Relaxed structures from a DFT study of interstitial Li at the inversion domain boundary of the type IDB* on (10-10) in ZnO (P63mc)

They can include metastable forms and reference structures, such as a clean host or a free molecule. Learned potentials proposed many of the starting structures, and made any amorphous part.

A guest at one site (LiO144Zn144, charge +1), relaxed in r2SCAN:
289
Lattice="9.7068 0 0 0 10.4233 0 0 0 33.7427" pbc="T T T"
Zn 3.233 0.001 0.885
Zn 6.473 0.001 0.886
Zn 9.706 0.003 0.884
O 3.237 3.235 0.88
O 6.465 3.236 0.879
O 9.705 3.237 0.88
Zn 3.235 5.214 0.892
Zn 6.467 5.214 0.891
Zn 9.705 5.215 0.891
O 3.234 8.447 0.871
O 6.47 8.447 0.871
O 9.706 8.448 0.871
O 1.616 0.63 1.805
O 4.853 0.628 1.804
O 8.089 0.63 1.806
Zn 1.617 2.607 1.82
Zn 4.852 2.605 1.825
Zn 8.086 2.608 1.819
O 1.616 5.842 1.809
O 4.851 5.843 1.812
O 8.086 5.842 1.808
Zn 1.616 7.819 1.815
Zn 4.852 7.82 1.815
Zn 8.088 7.82 1.815
Zn 1.616 0 3.684
Zn 4.852 0 3.684
Zn 8.088 0 3.684
O 1.616 3.234 3.679
O 4.852 3.234 3.683
O 8.087 3.234 3.679
Zn 1.616 5.212 3.687
Zn 4.852 5.212 3.689
Zn 8.087 5.212 3.686
O 1.616 8.445 3.675
O 4.852 8.445 3.676
O 8.088 8.445 3.675
O 3.234 0.625 4.606
O 6.47 0.625 4.607
O 9.706 0.625 4.607
Zn 3.233 2.599 4.612
Zn 6.47 2.599 4.612
Zn 9.705 2.6 4.61
O 3.233 5.837 4.61
O 6.47 5.837 4.61
O 9.705 5.837 4.608
Zn 3.234 7.812 4.608
Zn 6.47 7.812 4.608
Zn 9.705 7.812 4.608
Zn 3.234 -0.001 6.488
Zn 6.47 -0.001 6.488
Zn 9.705 -0.001 6.487
O 3.234 3.231 6.478
O 6.47 3.231 6.478
O 9.705 3.231 6.476
Zn 3.234 5.211 6.49
Zn 6.47 5.211 6.49
Zn 9.705 5.211 6.489
O 3.234 8.443 6.475
O 6.47 8.443 6.475
O 9.705 8.443 6.475
O 1.616 0.601 7.395
O 4.852 0.601 7.395
O 8.088 0.601 7.395
Zn 1.616 2.629 7.39
Zn 4.852 2.629 7.39
Zn 8.088 2.629 7.39
O 1.616 5.812 7.397
O 4.852 5.812 7.397
O 8.088 5.812 7.397
Zn 1.616 7.84 7.388
Zn 4.852 7.84 7.388
Zn 8.088 7.84 7.388
Zn 1.616 0.627 9.363
Zn 4.852 0.627 9.363
Zn 8.088 0.627 9.363
O 1.616 2.655 9.357
O 4.852 2.655 9.358
O 8.088 2.655 9.357
Zn 1.616 5.839 9.365
Zn 4.852 5.839 9.365
Zn 8.088 5.839 9.365
O 1.616 7.868 9.356
O 4.852 7.868 9.356
O 8.088 7.868 9.356
O 3.234 0.025 10.275
O 6.47 0.025 10.275
O 9.705 0.025 10.276
Zn 3.234 3.257 10.265
Zn 6.47 3.257 10.265
Zn 9.705 3.256 10.265
O 3.234 5.237 10.277
O 6.47 5.237 10.277
O 9.705 5.237 10.278
Zn 3.234 8.468 10.263
Zn 6.47 8.468 10.263
Zn 9.705 8.468 10.264
Zn 3.233 0.657 12.141
Zn 6.47 0.657 12.141
Zn 9.705 0.656 12.143
O 3.234 2.631 12.146
O 6.47 2.631 12.146
O 9.706 2.63 12.146
Zn 3.234 5.867 12.145
Zn 6.47 5.867 12.145
Zn 9.705 5.867 12.145
O 3.233 7.842 12.143
O 6.47 7.842 12.143
O 9.705 7.842 12.144
O 1.617 0.022 13.073
O 4.852 0.022 13.07
O 8.087 0.022 13.074
Zn 1.616 3.255 13.069
Zn 4.852 3.256 13.069
Zn 8.088 3.255 13.069
O 1.616 5.234 13.077
O 4.852 5.234 13.077
O 8.088 5.234 13.077
Zn 1.616 8.467 13.066
Zn 4.852 8.467 13.064
Zn 8.087 8.467 13.066
Zn 1.617 0.648 14.933
Zn 8.086 0.647 14.934
Zn 4.852 0.65 14.927
O 1.616 2.626 14.947
O 4.853 2.628 14.948
O 8.089 2.625 14.947
Zn 1.616 5.859 14.937
Zn 4.852 5.859 14.937
Zn 8.088 5.859 14.937
O 1.616 7.837 14.944
O 4.851 7.836 14.94
O 8.086 7.837 14.944
O 3.237 0.02 15.872
O 6.465 0.019 15.873
O 9.705 0.018 15.872
Zn 3.233 3.255 15.867
Zn 6.473 3.254 15.867
Zn 9.706 3.252 15.869
O 3.234 5.232 15.881
O 6.47 5.231 15.882
O 9.706 5.23 15.881
Zn 3.235 8.465 15.861
Zn 6.467 8.464 15.861
Zn 9.705 8.464 15.862
Zn 6.456 0.65 17.726
Zn 9.705 0.645 17.726
Zn 3.243 0.652 17.724
Zn 3.234 5.861 17.736
Zn 6.471 5.859 17.737
Zn 9.706 5.86 17.735
O 3.238 7.838 17.741
O 6.463 7.837 17.742
O 9.704 7.838 17.745
O 0 2.623 17.752
O 3.233 2.63 17.751
O 6.478 2.628 17.75
O 1.623 0.021 18.663
O 4.848 0.027 18.695
O 8.079 0.019 18.66
Zn 1.613 3.26 18.667
Zn 4.857 3.261 18.655
Zn 8.094 3.255 18.672
O 1.616 5.235 18.687
O 4.852 5.238 18.687
O 8.09 5.231 18.686
Zn 1.62 8.466 18.652
Zn 4.851 8.472 18.662
Zn 8.081 8.464 18.652
Zn 1.644 0.671 20.5
Zn 8.052 0.661 20.498
O 4.866 2.631 20.536
Zn 8.089 5.849 20.542
Zn 1.617 5.854 20.543
Zn 4.854 5.879 20.537
O 1.626 7.833 20.536
O 8.073 7.829 20.535
Zn 4.843 0.652 20.555
O 1.614 2.646 20.565
O 8.103 2.636 20.569
O 4.846 7.857 20.551
O 9.705 0.005 21.379
Zn 3.259 3.281 21.431
Zn 9.702 8.448 21.407
O 6.471 0.035 21.495
O 3.216 0.052 21.516
Zn 0.003 3.251 21.503
Zn 6.47 3.277 21.454
O 0.001 5.228 21.512
O 6.467 5.249 21.491
O 3.238 5.256 21.498
Zn 3.229 8.501 21.45
Zn 6.469 8.482 21.458
Zn 9.663 0.542 23.194
O 3.263 2.646 23.316
O 6.482 2.643 23.337
Zn 3.267 5.936 23.344
Zn 9.686 5.93 23.349
O 3.218 7.908 23.347
O 6.465 7.861 23.346
O 9.695 7.907 23.325
Zn 3.19 0.665 23.394
Zn 6.458 0.663 23.363
O 0.046 2.566 23.439
Zn 6.466 5.879 23.355
Zn 1.704 3.43 24.1
Zn 4.87 3.245 24.244
Zn 8.082 3.264 24.228
O 4.833 0.078 24.283
O 8.105 0.088 24.281
O 4.85 5.276 24.275
O 8.094 5.275 24.273
O 1.621 5.366 24.276
Zn 1.598 8.482 24.252
Zn 4.851 8.472 24.252
Zn 8.07 8.468 24.254
O 1.536 0.139 24.371
Li 0.517 1.628 25.247
O 1.536 3.117 26.124
O 4.833 3.178 26.212
O 8.105 3.168 26.214
Zn 1.598 5.197 26.243
Zn 4.851 5.207 26.243
Zn 8.07 5.211 26.241
O 1.621 8.313 26.219
O 4.85 8.403 26.22
O 8.094 8.405 26.222
Zn 4.87 0.01 26.251
Zn 8.082 10.415 26.266
Zn 1.704 10.249 26.395
O 0.046 0.689 27.057
Zn 3.19 2.591 27.101
Zn 6.458 2.593 27.132
O 3.218 5.771 27.148
O 6.465 5.818 27.149
Zn 9.686 7.75 27.146
Zn 6.466 7.8 27.14
O 3.263 0.609 27.179
O 6.482 0.613 27.159
O 9.695 5.772 27.17
Zn 3.267 7.743 27.151
Zn 9.663 2.714 27.301
Zn 0.003 0.005 28.992
O 3.216 3.203 28.979
O 6.471 3.22 29
Zn 3.229 5.178 29.045
Zn 6.469 5.197 29.037
O 3.238 8.423 28.997
O 6.467 8.43 29.004
O 0.001 8.451 28.983
Zn 6.47 10.402 29.041
O 9.705 3.25 29.116
Zn 9.702 5.231 29.088
Zn 3.259 10.398 29.064
O 1.614 0.61 29.931
O 8.103 0.62 29.926
Zn 4.843 2.604 29.94
O 4.846 5.822 29.945
O 4.866 0.625 29.959
Zn 1.644 2.584 29.995
Zn 8.052 2.595 29.997
O 1.626 5.845 29.96
O 8.073 5.85 29.96
Zn 1.617 7.825 29.952
Zn 4.854 7.8 29.958
Zn 8.089 7.829 29.953
Zn 8.094 0 31.823
O 1.623 3.234 31.832
O 4.848 3.228 31.8
O 8.079 3.237 31.836
Zn 1.62 5.212 31.844
Zn 4.851 5.207 31.833
Zn 8.081 5.215 31.843
O 1.616 8.444 31.808
O 4.852 8.441 31.808
O 8.09 8.448 31.809
Zn 1.613 10.419 31.828
Zn 4.857 10.418 31.84
O 0 0.632 32.743
O 3.233 0.625 32.744
O 6.478 0.628 32.745
Zn 3.243 2.603 32.772
Zn 6.456 2.606 32.77
Zn 9.705 2.61 32.769
O 3.238 5.84 32.754
O 6.463 5.842 32.753
O 9.704 5.841 32.751
Zn 3.234 7.818 32.759
Zn 6.471 7.82 32.758
Zn 9.706 7.819 32.76

A guest at one site (LiO144Zn144, charge +1), relaxed in r2SCAN:
289
Lattice="9.7068 0 0 0 10.4233 0 0 0 33.7427" pbc="T T T"
Zn 3.237 -0.001 0.86
Zn 6.47 -0.001 0.86
O 0 3.233 0.873
O 3.225 3.233 0.871
O 6.482 3.233 0.871
Zn 0 5.211 0.856
Zn 3.233 5.212 0.856
Zn 6.475 5.212 0.856
O 0 8.444 0.874
O 3.234 8.445 0.874
O 6.473 8.445 0.874
Zn 0 10.421 0.858
O 1.619 0.627 1.807
O 4.854 0.624 1.816
O 8.088 0.627 1.807
Zn 1.611 2.604 1.795
Zn 4.854 2.601 1.758
Zn 8.096 2.604 1.795
O 1.615 5.834 1.81
O 4.854 5.842 1.793
O 8.092 5.834 1.81
Zn 1.618 7.812 1.788
Zn 4.854 7.819 1.788
Zn 8.089 7.812 1.789
O 4.854 3.237 3.637
Zn 4.854 5.217 3.645
Zn 4.854 -0.001 3.673
O 1.603 3.221 3.691
O 8.104 3.221 3.691
Zn 1.617 5.201 3.661
Zn 8.09 5.201 3.661
O 1.61 8.436 3.677
O 4.854 8.449 3.674
O 8.097 8.436 3.677
Zn 1.621 10.412 3.652
Zn 8.086 10.412 3.652
Zn 3.248 2.589 4.536
Zn 6.459 2.589 4.536
O 0 0.615 4.6
O 3.228 0.619 4.624
O 6.479 0.619 4.624
Zn 0 2.589 4.63
O 0 5.795 4.632
O 3.236 5.848 4.589
O 6.471 5.848 4.589
Zn 0 7.768 4.574
Zn 3.236 7.822 4.584
Zn 6.471 7.822 4.584
O 3.303 3.266 6.409
O 6.404 3.266 6.409
Zn 0 10.345 6.409
Zn 3.207 0.006 6.489
Zn 6.5 0.006 6.489
Zn 0 5.173 6.496
Zn 3.256 5.256 6.45
Zn 6.451 5.256 6.45
O 0 8.398 6.469
O 3.227 8.453 6.477
O 6.48 8.453 6.478
O 0 3.16 6.569
Zn 1.765 2.722 7.338
Zn 7.943 2.722 7.337
O 1.558 0.642 7.432
O 4.854 0.59 7.402
O 8.149 0.642 7.432
Zn 4.854 2.617 7.38
O 1.625 5.774 7.404
O 4.854 5.83 7.395
O 8.082 5.774 7.404
Zn 1.624 7.807 7.373
Zn 8.083 7.807 7.373
Zn 4.854 7.859 7.386
Li 0 1.619 8.374
O 1.559 2.604 9.316
O 8.148 2.604 9.315
O 4.854 2.656 9.346
O 1.625 7.895 9.343
O 8.082 7.895 9.343
Zn 1.767 0.524 9.41
Zn 7.94 0.524 9.41
Zn 4.854 0.629 9.367
Zn 4.854 5.811 9.361
Zn 1.624 5.863 9.374
Zn 8.083 5.863 9.374
O 4.854 7.84 9.352
O 0 0.088 10.177
Zn 3.208 3.24 10.258
Zn 6.499 3.24 10.258
Zn 0 3.324 10.337
O 3.227 5.216 10.27
O 6.48 5.216 10.27
O 0 5.271 10.279
Zn 3.256 8.413 10.297
Zn 6.451 8.413 10.297
Zn 0 8.497 10.25
O 3.304 10.402 10.339
O 6.403 10.402 10.339
Zn 0 0.657 12.116
O 0 2.631 12.147
O 3.228 2.628 12.123
O 6.479 2.628 12.123
O 0 7.875 12.115
Zn 3.249 0.658 12.212
Zn 6.458 0.658 12.212
Zn 3.236 5.847 12.163
Zn 6.471 5.847 12.163
Zn 0 5.902 12.172
O 3.236 7.822 12.159
O 6.471 7.822 12.159
O 1.603 0.025 13.057
O 4.854 0.009 13.111
O 8.104 0.025 13.057
Zn 4.854 3.247 13.075
Zn 1.62 3.258 13.095
Zn 8.087 3.258 13.095
O 1.61 5.234 13.071
O 4.854 5.221 13.073
O 8.097 5.234 13.071
Zn 1.617 8.468 13.086
Zn 4.854 8.452 13.103
Zn 8.09 8.468 13.086
O 1.619 2.62 14.94
O 4.854 2.622 14.932
O 8.088 2.62 14.94
O 1.615 7.836 14.937
O 8.092 7.836 14.937
Zn 1.611 0.642 14.952
Zn 4.854 0.646 14.989
Zn 8.096 0.642 14.952
Zn 1.618 5.858 14.959
Zn 4.854 5.851 14.959
Zn 8.089 5.858 14.959
O 4.854 7.827 14.955
O 0 0.013 15.874
O 3.225 0.013 15.876
O 6.482 0.013 15.876
Zn 0 3.248 15.889
Zn 3.237 3.247 15.888
Zn 6.47 3.247 15.888
O 0 5.226 15.873
O 3.234 5.224 15.873
O 6.473 5.224 15.873
Zn 0 8.459 15.891
Zn 3.232 8.458 15.891
Zn 6.475 8.458 15.891
O 0 2.619 17.742
O 3.236 2.618 17.742
O 6.471 2.618 17.742
O 0 7.83 17.744
O 3.234 7.83 17.746
O 6.473 7.83 17.746
Zn 0 0.641 17.756
Zn 3.232 0.64 17.759
Zn 6.475 0.64 17.759
Zn 0 5.852 17.756
Zn 3.235 5.852 17.755
Zn 6.472 5.852 17.755
O 1.616 0.013 18.679
O 4.854 0.013 18.673
O 8.091 0.013 18.678
Zn 1.618 3.247 18.686
Zn 4.854 3.247 18.686
Zn 8.089 3.247 18.686
O 1.618 5.225 18.676
O 4.854 5.225 18.674
O 8.089 5.224 18.676
Zn 1.617 8.459 18.689
Zn 4.854 8.459 18.686
Zn 8.09 8.459 18.689
O 1.618 2.622 20.545
O 4.854 2.621 20.545
O 8.089 2.622 20.545
O 1.618 7.833 20.548
O 4.854 7.834 20.546
O 8.089 7.833 20.548
Zn 1.617 0.644 20.556
Zn 4.853 0.643 20.552
Zn 8.09 0.644 20.556
Zn 1.618 5.855 20.554
Zn 4.854 5.855 20.552
Zn 8.089 5.855 20.554
O 0 0.019 21.479
O 3.236 0.019 21.476
O 6.471 0.019 21.476
Zn 0 3.256 21.478
Zn 3.236 3.256 21.477
Zn 6.471 3.256 21.477
O 0 5.23 21.477
O 3.236 5.23 21.476
O 6.471 5.23 21.476
Zn 0 8.467 21.48
Zn 3.236 8.467 21.478
Zn 6.471 8.467 21.478
O 0 2.625 23.345
O 3.236 2.625 23.344
O 6.471 2.625 23.344
O 0 7.837 23.346
O 3.236 7.837 23.345
O 6.471 7.837 23.345
Zn 0 0.645 23.359
Zn 3.236 0.645 23.357
Zn 6.471 0.645 23.357
Zn 0 5.857 23.357
Zn 3.236 5.857 23.356
Zn 6.471 5.857 23.356
O 1.618 0.045 24.265
O 4.854 0.045 24.265
O 8.089 0.045 24.265
Zn 1.618 3.228 24.257
Zn 4.854 3.228 24.257
Zn 8.089 3.228 24.257
O 1.618 5.256 24.264
O 4.854 5.256 24.264
O 8.089 5.256 24.264
Zn 1.618 8.439 24.258
Zn 4.854 8.439 24.258
Zn 8.089 8.439 24.258
Zn 1.618 0.018 26.233
Zn 4.854 0.018 26.233
Zn 8.089 0.018 26.233
O 1.618 3.201 26.225
O 4.854 3.202 26.225
O 8.089 3.201 26.225
Zn 1.618 5.23 26.232
Zn 4.854 5.23 26.232
Zn 8.089 5.23 26.232
O 1.618 8.413 26.226
O 4.854 8.413 26.226
O 8.089 8.413 26.226
O 0 0.621 27.145
O 3.236 0.621 27.146
O 6.471 0.621 27.146
Zn 0 2.601 27.131
Zn 3.236 2.601 27.133
Zn 6.471 2.601 27.133
O 0 5.833 27.144
O 3.236 5.833 27.145
O 6.471 5.833 27.145
Zn 0 7.813 27.133
Zn 3.236 7.813 27.134
Zn 6.471 7.813 27.134
O 0 3.228 29.011
O 3.236 3.227 29.014
O 6.471 3.227 29.014
Zn 0 5.202 29.01
Zn 3.236 5.202 29.012
Zn 6.471 5.202 29.012
O 0 8.439 29.013
O 3.236 8.439 29.014
O 6.471 8.439 29.014
Zn 0 10.414 29.013
Zn 3.236 10.414 29.013
Zn 6.471 10.414 29.013
O 1.618 0.624 29.945
O 4.854 0.625 29.945
O 8.089 0.624 29.945
Zn 1.617 2.603 29.934
Zn 4.854 2.604 29.938
Zn 8.09 2.603 29.934
O 1.618 5.837 29.942
O 4.854 5.836 29.944
O 8.089 5.837 29.942
Zn 1.618 7.815 29.936
Zn 4.854 7.814 29.938
Zn 8.089 7.815 29.937
Zn 1.618 -0.001 31.804
Zn 4.854 -0.001 31.804
Zn 8.089 -0.001 31.804
O 1.616 3.233 31.811
O 4.854 3.233 31.817
O 8.091 3.233 31.812
Zn 1.617 5.211 31.801
Zn 4.854 5.211 31.804
Zn 8.09 5.211 31.801
O 1.618 8.445 31.814
O 4.854 8.445 31.815
O 8.089 8.445 31.814
O 0 0.628 32.748
O 3.236 0.628 32.748
O 6.471 0.628 32.748
Zn 0 2.605 32.734
Zn 3.232 2.606 32.731
Zn 6.475 2.606 32.731
O 0 5.84 32.746
O 3.234 5.84 32.744
O 6.473 5.84 32.744
Zn 0 7.818 32.734
Zn 3.235 7.818 32.735
Zn 6.472 7.818 32.735

A guest at one site (LiO144Zn144, charge +1), relaxed in r2SCAN:
289
Lattice="9.7068 0 0 0 10.4233 0 0 0 33.7427" pbc="T T T"
Zn 0 5.264 0.728
O 3.252 3.187 0.859
O 6.455 3.187 0.859
Zn 3.23 5.165 0.874
Zn 6.477 5.165 0.874
O 0 8.349 0.866
O 3.231 8.365 0.878
O 6.475 8.365 0.878
Zn 0 10.326 0.865
Zn 3.252 10.337 0.858
Zn 6.455 10.337 0.858
O 0 3.225 0.968
Zn 1.703 2.46 1.75
Zn 8.004 2.46 1.75
O 1.621 0.525 1.81
O 8.086 0.525 1.81
O 4.853 0.573 1.803
Zn 4.853 2.546 1.797
O 1.58 5.738 1.835
O 8.127 5.738 1.835
O 4.853 5.781 1.819
Zn 1.619 7.742 1.806
Zn 8.088 7.742 1.806
Zn 4.853 7.762 1.815
Li 0 3.949 2.736
O 1.54 3.228 3.628
O 8.167 3.228 3.628
O 4.853 3.185 3.668
Zn 4.853 5.16 3.682
O 1.622 8.36 3.679
O 4.853 8.435 3.669
O 8.085 8.36 3.679
Zn 1.622 10.339 3.689
Zn 8.085 10.339 3.689
Zn 4.853 10.416 3.686
Zn 1.729 5.267 3.759
Zn 7.978 5.267 3.759
O 0 0.537 4.618
O 3.219 0.611 4.599
O 6.488 0.611 4.599
Zn 3.203 2.584 4.583
Zn 6.504 2.584 4.583
O 0 5.754 4.578
Zn 0 7.754 4.619
Zn 3.262 7.819 4.634
Zn 6.445 7.819 4.634
Zn 0 2.471 4.719
O 3.296 5.836 4.665
O 6.411 5.836 4.665
O 3.225 3.222 6.444
O 6.482 3.222 6.444
Zn 3.233 0.008 6.502
Zn 6.474 0.007 6.502
O 0 3.217 6.499
Zn 0 5.198 6.506
O 0 8.403 6.47
O 3.239 8.449 6.486
O 6.468 8.449 6.486
Zn 0 10.378 6.533
Zn 3.248 5.199 6.553
Zn 6.459 5.199 6.553
O 1.614 0.6 7.404
O 4.853 0.61 7.392
O 8.093 0.6 7.404
Zn 1.631 2.629 7.416
Zn 4.853 2.631 7.374
Zn 8.076 2.629 7.416
O 1.613 5.808 7.403
O 4.853 5.82 7.438
O 8.094 5.808 7.403
Zn 1.625 7.839 7.407
Zn 8.082 7.839 7.407
Zn 4.853 7.855 7.421
O 4.853 2.685 9.333
Zn 1.618 0.646 9.39
Zn 8.089 0.646 9.39
Zn 4.853 0.656 9.377
O 1.621 2.674 9.363
O 8.086 2.674 9.363
Zn 1.616 5.86 9.392
Zn 4.853 5.872 9.418
Zn 8.091 5.86 9.392
O 1.619 7.886 9.359
O 4.853 7.895 9.371
O 8.088 7.886 9.359
O 0 0.042 10.283
O 3.24 0.05 10.28
O 6.467 0.05 10.28
Zn 0 3.276 10.285
Zn 3.243 3.277 10.282
Zn 6.464 3.277 10.282
O 0 5.254 10.286
O 3.231 5.256 10.29
O 6.476 5.256 10.29
Zn 0 8.486 10.285
Zn 3.233 8.494 10.289
Zn 6.474 8.494 10.289
O 0 2.649 12.147
O 3.238 2.651 12.144
O 6.469 2.651 12.144
O 0 7.861 12.148
Zn 0 0.676 12.168
Zn 3.237 0.677 12.167
Zn 6.47 0.677 12.167
Zn 0 5.887 12.171
Zn 3.233 5.889 12.174
Zn 6.474 5.889 12.174
O 3.235 7.863 12.15
O 6.472 7.863 12.15
O 1.619 0.042 13.079
O 4.853 0.041 13.08
O 8.088 0.042 13.079
Zn 1.619 3.273 13.087
Zn 4.853 3.276 13.091
Zn 8.088 3.273 13.087
O 1.617 5.251 13.084
O 4.853 5.254 13.082
O 8.09 5.251 13.084
Zn 1.617 8.487 13.091
Zn 4.853 8.486 13.091
Zn 8.09 8.487 13.091
O 1.618 2.643 14.947
O 4.853 2.643 14.949
O 8.089 2.643 14.947
O 1.618 7.855 14.95
O 4.853 7.855 14.95
O 8.089 7.855 14.95
Zn 1.618 0.666 14.957
Zn 4.853 0.666 14.958
Zn 8.089 0.666 14.957
Zn 1.617 5.877 14.961
Zn 4.853 5.878 14.96
Zn 8.09 5.877 14.961
O 0 0.036 15.88
O 3.236 0.036 15.881
O 6.471 0.036 15.881
Zn 0 3.269 15.886
Zn 3.235 3.269 15.888
Zn 6.472 3.269 15.888
O 0 5.247 15.883
O 3.236 5.247 15.882
O 6.471 5.247 15.882
Zn 0 8.482 15.889
Zn 3.236 8.481 15.888
Zn 6.471 8.481 15.888
O 0 2.641 17.75
Zn 0 0.663 17.753
Zn 3.236 0.663 17.753
Zn 6.471 0.663 17.753
O 3.236 2.641 17.75
O 6.471 2.641 17.75
Zn 0 5.875 17.754
Zn 3.236 5.875 17.754
Zn 6.471 5.875 17.754
O 0 7.853 17.751
O 3.236 7.853 17.751
O 6.471 7.853 17.751
O 1.618 0.036 18.683
O 4.853 0.036 18.683
O 8.089 0.036 18.683
Zn 1.618 3.27 18.683
Zn 4.853 3.27 18.683
Zn 8.089 3.27 18.683
O 1.618 5.247 18.683
O 4.853 5.247 18.683
O 8.089 5.247 18.683
Zn 1.618 8.482 18.683
Zn 4.853 8.482 18.683
Zn 8.089 8.482 18.683
Zn 1.618 0.667 20.55
Zn 4.853 0.667 20.551
Zn 8.089 0.667 20.55
O 1.618 2.645 20.552
O 4.853 2.645 20.552
O 8.089 2.645 20.552
Zn 1.618 5.878 20.55
Zn 4.853 5.878 20.55
Zn 8.089 5.878 20.55
O 1.618 7.857 20.552
O 4.853 7.857 20.552
O 8.089 7.857 20.552
O 0 0.043 21.483
O 3.236 0.042 21.483
O 6.471 0.042 21.483
Zn 0 3.28 21.473
Zn 3.236 3.28 21.473
Zn 6.471 3.28 21.473
O 0 5.254 21.483
O 3.236 5.254 21.482
O 6.471 5.254 21.482
Zn 0 8.491 21.473
Zn 3.236 8.491 21.473
Zn 6.471 8.491 21.473
O 0 2.649 23.349
O 3.235 2.649 23.35
O 6.472 2.649 23.35
O 0 7.861 23.349
O 3.236 7.861 23.349
O 6.471 7.861 23.349
Zn 0 0.669 23.354
Zn 3.235 0.669 23.354
Zn 6.472 0.669 23.354
Zn 0 5.881 23.353
Zn 3.235 5.881 23.352
Zn 6.471 5.881 23.352
Zn 4.853 8.466 24.249
O 1.618 0.069 24.272
O 4.853 0.071 24.272
O 8.089 0.069 24.272
Zn 4.853 3.249 24.253
Zn 1.617 3.252 24.252
Zn 8.089 3.252 24.252
O 1.618 5.279 24.269
O 4.853 5.277 24.266
O 8.089 5.279 24.269
Zn 1.618 8.465 24.251
Zn 8.089 8.465 24.251
Zn 1.617 0.035 26.231
Zn 4.853 0.035 26.231
Zn 8.089 0.035 26.231
O 1.617 3.217 26.23
O 4.853 3.215 26.231
O 8.09 3.217 26.23
Zn 1.618 5.247 26.227
Zn 4.853 5.246 26.223
Zn 8.089 5.247 26.227
O 1.618 8.429 26.228
O 4.853 8.43 26.226
O 8.089 8.429 26.228
Zn 0 2.611 27.129
Zn 3.234 2.61 27.126
Zn 6.473 2.61 27.126
O 0 5.843 27.147
O 3.238 5.842 27.147
O 6.469 5.842 27.147
Zn 0 7.823 27.123
Zn 3.237 7.823 27.122
Zn 6.47 7.823 27.122
O 0 0.631 27.156
O 3.235 0.63 27.155
O 6.472 0.63 27.155
O 0 3.224 29.024
O 3.23 3.22 29.023
O 6.477 3.22 29.023
Zn 0 5.198 29
Zn 3.244 5.194 28.998
Zn 6.463 5.194 28.998
O 0 8.434 29.017
O 3.239 8.435 29.014
O 6.468 8.435 29.014
Zn 0 10.408 29.01
Zn 3.234 10.408 29.01
Zn 6.473 10.408 29.01
Zn 1.613 2.589 29.939
Zn 4.853 2.586 29.921
Zn 8.094 2.589 29.939
O 1.624 5.825 29.932
O 8.083 5.825 29.932
Zn 1.621 7.804 29.922
Zn 4.853 7.8 29.928
Zn 8.086 7.805 29.922
O 1.616 0.613 29.956
O 4.853 0.609 29.954
O 8.09 0.613 29.956
O 4.853 5.821 29.955
O 1.607 3.198 31.84
O 4.853 3.207 31.807
O 8.1 3.198 31.84
Zn 1.643 5.172 31.767
Zn 4.853 5.184 31.808
Zn 8.064 5.172 31.767
O 1.627 8.427 31.809
O 4.853 8.408 31.819
O 8.08 8.427 31.809
Zn 1.617 10.406 31.808
Zn 4.853 10.384 31.8
Zn 8.09 10.406 31.808
Zn 3.247 2.56 32.716
Zn 6.46 2.56 32.716
O 0 5.827 32.661
Zn 0 7.812 32.696
Zn 3.235 7.775 32.729
Zn 6.472 7.775 32.729
O 0 0.602 32.778
O 3.239 0.585 32.759
O 6.468 0.585 32.759
Zn 0 2.58 32.782
O 3.229 5.795 32.761
O 6.478 5.795 32.761
